Relaxed crystal structures

CuBe (Pm-3m), relaxed in PBE:
{"group": "Pm-3m", "cell": {"a": 2.694}, "sites": [["Cu", "1a", 0, 0, 0], ["Be", "1b", 0.5, 0.5, 0.5]]}

Cu4Be3Al (Im-3m), relaxed in r2SCAN:
{"group": "Im-3m", "cell": {"a": 5.521}, "sites": [["Al", "2a", 0, 0, 0], ["Be", "6b", 0, 0.5, 0.5], ["Cu", "8c", 0.25, 0.25, 0.25]]}

Cu2BeZn (P4/mmm), relaxed in PBE:
{"group": "P4/mmm", "cell": {"a": 2.716, "c": 6.166}, "sites": [["Be", "1a", 0, 0, 0], ["Zn", "1b", 0, 0, 0.5], ["Cu", "2h", 0.5, 0.5, 0.2129]]}
